Relaxed surfaces of PtSn (P63/mmc)

Miller indices refer to the conventional cell with roughly a = 4.1 Å, c = 5.4 Å. A slab's termination, or an adsorbate's site, needn't be the most stable one. Unless it was free, the lattice is the bulk crystal's, which may come from another functional.

A (10-10) slab (8 Pt and 8 Sn atoms), relaxed in r2SCAN+rVV10:
16
Lattice="4.1191 0 0 0 5.4581 0 0 0 27.36" pbc="T T F"
Sn 0 4.094 7.302
Pt 2.06 0.002 8.434
Pt 2.06 2.727 8.434
Sn 0 1.365 9.494
Sn 2.06 4.094 10.751
Pt 0 0.01 11.893
Pt 0 2.719 11.893
Sn 2.06 1.365 13.096
Sn 0 4.094 14.264
Pt 2.06 2.739 15.467
Pt 2.06 5.448 15.467
Sn 0 1.365 16.609
Sn 2.06 4.094 17.866
Pt 0 2.731 18.926
Pt 0 5.456 18.926
Sn 2.06 1.365 20.058

A (20-23) slab (36 Pt and 36 Sn atoms), relaxed in r2SCAN+rVV10:
72
Lattice="8.2383 0 0 2.0596 15.2871 0 0 0 25.743" pbc="T T F"
Sn 2.059 8.574 7.623
Sn 2.063 11.904 7.637
Sn 6.181 8.568 7.65
Pt 8.21 10.289 7.944
Sn 6.177 12.116 7.928
Pt 4.15 10.284 7.95
Pt 2.06 14.332 8.429
Pt 2.055 6.167 8.728
Pt 6.185 6.164 8.727
Sn 5.984 0.14 8.82
Sn 2.252 0.138 8.855
Sn 2.022 3.596 8.874
Sn 6.216 3.591 8.867
Pt 8.237 1.764 9.076
Pt 4.121 1.903 9.054
Pt 4.113 12.704 9.564
Pt 8.244 12.707 9.558
Sn 4.119 6.611 10.276
Sn 8.239 6.593 10.284
Pt 2.06 8.39 10.446
Pt 6.18 8.377 10.468
Sn 4.133 10.174 10.582
Sn 8.224 10.173 10.573
Pt 8.234 3.898 10.848
Pt 4.126 3.957 10.849
Sn 6.179 12.841 11.411
Sn 2.06 12.919 11.467
Pt 4.161 14.65 11.543
Pt 8.198 14.661 11.519
Sn 8.229 1.184 11.616
Sn 4.131 1.251 11.631
Pt 2.049 10.328 12.355
Pt 6.187 10.296 12.406
Sn 2.058 4.033 12.612
Sn 6.181 4.014 12.624
Pt 4.119 5.846 12.872
Pt 8.238 5.846 12.872
Sn 2.057 7.679 13.119
Sn 6.18 7.66 13.131
Pt 2.051 1.397 13.337
Pt 6.19 1.365 13.388
Sn 4.107 10.441 14.113
Sn 8.248 10.509 14.127
Pt 2.1 12.319 14.224
Pt 6.137 12.33 14.2
Sn 4.119 14.139 14.332
Sn 8.238 14.061 14.276
Pt 4.113 7.736 14.894
Pt 8.242 7.795 14.895
Sn 4.105 1.518 15.161
Sn 8.253 1.52 15.17
Pt 2.058 3.316 15.275
Pt 6.178 3.303 15.297
Sn 4.119 5.082 15.467
Sn 8.237 5.099 15.459
Pt 2.054 14.273 16.185
Pt 6.184 14.276 16.179
Pt 4.117 9.79 16.689
Pt 8.239 9.928 16.667
Sn 2.022 8.101 16.876
Sn 6.216 8.097 16.869
Sn 2.254 11.553 16.923
Sn 5.986 11.555 16.888
Pt 2.054 5.529 17.016
Pt 6.183 5.526 17.016
Pt 8.237 12.648 17.314
Pt 4.088 1.409 17.793
Pt 8.267 1.404 17.799
Sn 4.121 14.864 17.815
Sn 2.058 3.125 18.093
Sn 6.179 3.118 18.12
Sn 8.235 15.076 18.106

A (10-12) slab (14 Pt and 14 Sn atoms), relaxed in r2SCAN+rVV10:
28
Lattice="4.1191 0 0 0 8.9829 0 0 0 28.0076" pbc="T T F"
Sn 2.06 8.764 7.147
Pt 0 1.451 7.565
Pt 2.06 6.019 7.626
Sn 2.06 3.371 7.692
Sn 0 5.992 9.266
Pt 0 3.28 9.626
Pt 2.06 7.804 9.715
Sn 0 0.571 10.057
Sn 2.06 3.19 11.435
Pt 0 4.969 11.805
Pt 2.06 0.477 11.87
Sn 2.06 6.738 12.225
Sn 0 0.372 13.677
Pt 2.06 2.141 14.004
Pt 0 6.633 14.004
Sn 0 3.911 14.33
Sn 2.06 6.528 15.783
Pt 2.06 3.806 16.137
Pt 0 8.296 16.202
Sn 2.06 1.093 16.572
Sn 0 3.711 17.951
Pt 2.06 5.462 18.293
Pt 0 1.003 18.382
Sn 0 7.274 18.742
Sn 2.06 0.912 20.316
Pt 0 2.832 20.443
Pt 2.06 7.246 20.381
Sn 2.06 4.501 20.86

A (31-40) slab (22 Pt and 22 Sn atoms), relaxed in r2SCAN+rVV10:
44
Lattice="5.4581 0 0 0 14.8517 0 0 0 25.493" pbc="T T F"
Sn 4.094 14.161 7.285
Pt 0 11.971 8.016
Pt 2.729 11.971 8.016
Sn 4.094 3.319 8.229
Sn 1.365 9.681 8.394
Pt 0.014 1.055 8.861
Pt 2.715 1.055 8.861
Sn 4.094 7.36 9.092
Sn 1.365 13.664 9.524
Pt 0.009 5.084 9.777
Pt 2.72 5.084 9.777
Sn 4.094 11.409 10.198
Sn 1.365 2.826 10.409
Pt 0 9.123 10.742
Pt 2.729 9.123 10.742
Sn 4.094 0.56 11.121
Sn 1.365 6.83 11.319
Pt 2.736 13.138 11.838
Pt 5.451 13.138 11.838
Sn 4.094 4.561 12.029
Sn 1.365 10.821 12.429
Pt 0 2.285 12.747
Pt 2.729 2.285 12.747
Sn 4.094 8.601 13.064
Sn 1.365 0.009 13.464
Pt 0.007 6.284 13.655
Pt 2.722 6.284 13.655
Sn 4.094 12.592 14.174
Sn 1.365 4.01 14.373
Pt 0 10.299 14.751
Pt 2.729 10.299 14.751
Sn 4.094 1.744 15.084
Sn 1.365 8.013 15.295
Pt 2.738 14.338 15.716
Pt 5.449 14.338 15.716
Sn 4.094 5.758 15.969
Sn 1.365 12.061 16.401
Pt 2.743 3.515 16.632
Pt 5.444 3.515 16.632
Sn 4.094 9.74 17.099
Sn 1.365 1.251 17.264
Pt 0 7.451 17.477
Pt 2.729 7.451 17.477
Sn 1.365 5.26 18.208

A (20-21) slab (28 Pt and 28 Sn atoms), relaxed in r2SCAN+rVV10:
56
Lattice="8.2383 0 0 2.0596 11.4844 0 0 0 26.1479" pbc="T T F"
Sn 2.063 4.222 7.444
Sn 6.178 4.207 7.444
Pt 2.057 11.431 7.539
Pt 8.244 2.568 8.083
Pt 4.117 2.534 8.155
Sn 2.146 0.88 8.676
Sn 6.095 0.89 8.681
Pt 4.127 5.161 8.946
Pt 8.233 5.169 8.94
Sn 2.061 9.289 8.913
Sn 6.181 9.318 8.943
Pt 4.104 7.739 9.737
Pt 8.257 7.749 9.743
Sn 2.056 6.107 10.395
Sn 6.185 6.15 10.391
Pt 4.146 10.356 10.5
Pt 8.213 10.364 10.503
Sn 4.123 3.128 10.741
Sn 8.237 3.099 10.689
Pt 2.056 1.454 11.405
Pt 6.183 1.458 11.421
Sn 2.059 11.237 12.037
Sn 6.18 11.27 12.061
Pt 2.05 4.069 12.22
Pt 6.193 4.088 12.206
Sn 4.117 8.344 12.357
Sn 8.238 8.338 12.355
Pt 2.061 6.673 13.065
Pt 6.178 6.675 13.083
Sn 4.121 5.004 13.791
Sn 8.238 5.01 13.793
Pt 2.045 9.26 13.942
Pt 6.189 9.279 13.928
Sn 2.058 2.079 14.086
Sn 6.179 2.112 14.111
Pt 4.123 0.41 14.743
Pt 8.234 0.406 14.727
Sn 4.115 10.22 15.407
Sn 8.24 10.249 15.458
Pt 4.092 2.992 15.648
Pt 8.263 2.985 15.644
Sn 2.053 7.199 15.756
Sn 6.182 7.241 15.753
Pt 4.134 5.609 16.41
Pt 8.22 5.6 16.405
Sn 2.058 4.031 17.205
Sn 6.177 4.06 17.234
Pt 4.112 8.187 17.202
Pt 8.243 8.179 17.208
Sn 4.033 0.984 17.472
Sn 8.322 0.974 17.467
Pt 4.122 10.815 17.993
Pt 8.232 10.78 18.064
Pt 6.181 1.917 18.609
Sn 2.06 9.141 18.704
Sn 6.175 9.126 18.704

A (30-31) slab (18 Pt and 18 Sn atoms), relaxed in r2SCAN+rVV10 with the first 15 atoms held:
36
Lattice="4.1191 0 0 2.0596 16.7585 0 0 0 25.3175" pbc="T T F"
Sn 2.06 2.734 10.626
Pt 2.06 15.24 10.916
Sn 4.119 10.987 11.206
Pt 4.119 1.148 11.497
Sn 2.06 8.067 11.787
Pt 4.119 3.814 12.078
Sn 4.119 16.32 12.368
Pt 4.119 6.481 12.659
Sn 2.06 13.4 12.949
Pt 4.119 9.147 13.24
Sn 2.06 4.895 13.53
Pt 4.119 11.814 13.821
Sn 4.119 1.975 14.111
Pt 4.119 14.48 14.401
Sn 2.06 10.228 14.692
Sn 4.119 3.512 7.244
Pt 4.119 15.968 7.773
Pt 2.06 1.921 8.061
Sn 4.119 8.826 8.415
Pt 2.06 4.591 8.667
Sn 4.119 0.327 8.892
Pt 2.06 7.236 9.246
Sn 4.119 13.997 9.406
Pt 2.06 9.915 9.836
Sn 4.119 5.672 10.043
Pt 2.06 12.567 10.412
Pt 2.06 0.414 14.901
Sn 4.119 7.314 15.285
Pt 2.06 3.063 15.487
Sn 2.06 15.661 15.854
Pt 2.06 5.752 16.071
Sn 4.119 12.682 16.445
Pt 2.06 8.408 16.673
Sn 4.119 4.159 16.912
Pt 2.06 11.156 17.163
Sn 4.119 9.543 18.028

A (20-23) slab (18 Pt and 18 Sn atoms), relaxed in r2SCAN+rVV10 with the first 12 atoms held:
36
Lattice="4.1191 0 0 2.0596 15.2871 0 0 0 25.2123" pbc="T T F"
Pt 4.119 3.898 10.961
Sn 2.06 12.932 11.492
Pt 4.119 14.739 11.598
Sn 4.119 1.258 11.704
Pt 2.06 10.292 12.235
Sn 2.06 4.04 12.765
Pt 4.119 5.846 12.872
Sn 2.06 7.653 12.978
Pt 2.06 1.4 13.508
Sn 4.119 10.434 14.039
Pt 2.06 12.241 14.145
Sn 4.119 14.048 14.251
Pt 2.059 14.909 7.52
Sn 2.058 8.834 7.635
Sn 2.059 12.366 7.838
Pt 4.118 10.542 7.893
Pt 2.058 6.275 8.543
Sn 2.059 0.144 8.979
Sn 2.059 3.702 9.012
Pt 4.118 1.917 9.084
Pt 4.12 12.703 9.694
Sn 4.117 6.497 10.185
Pt 2.059 8.335 10.354
Sn 4.119 10.103 10.472
Pt 4.118 7.799 14.789
Sn 4.12 1.518 15.282
Pt 2.062 3.333 15.388
Sn 4.122 5.175 15.544
Pt 2.058 14.152 16.137
Pt 4.118 9.852 16.619
Sn 2.058 8.008 16.737
Sn 2.059 11.508 16.833
Pt 2.062 5.428 17.174
Sn 4.119 14.607 17.844
Pt 4.12 1.147 17.867
Sn 2.06 2.87 18.093
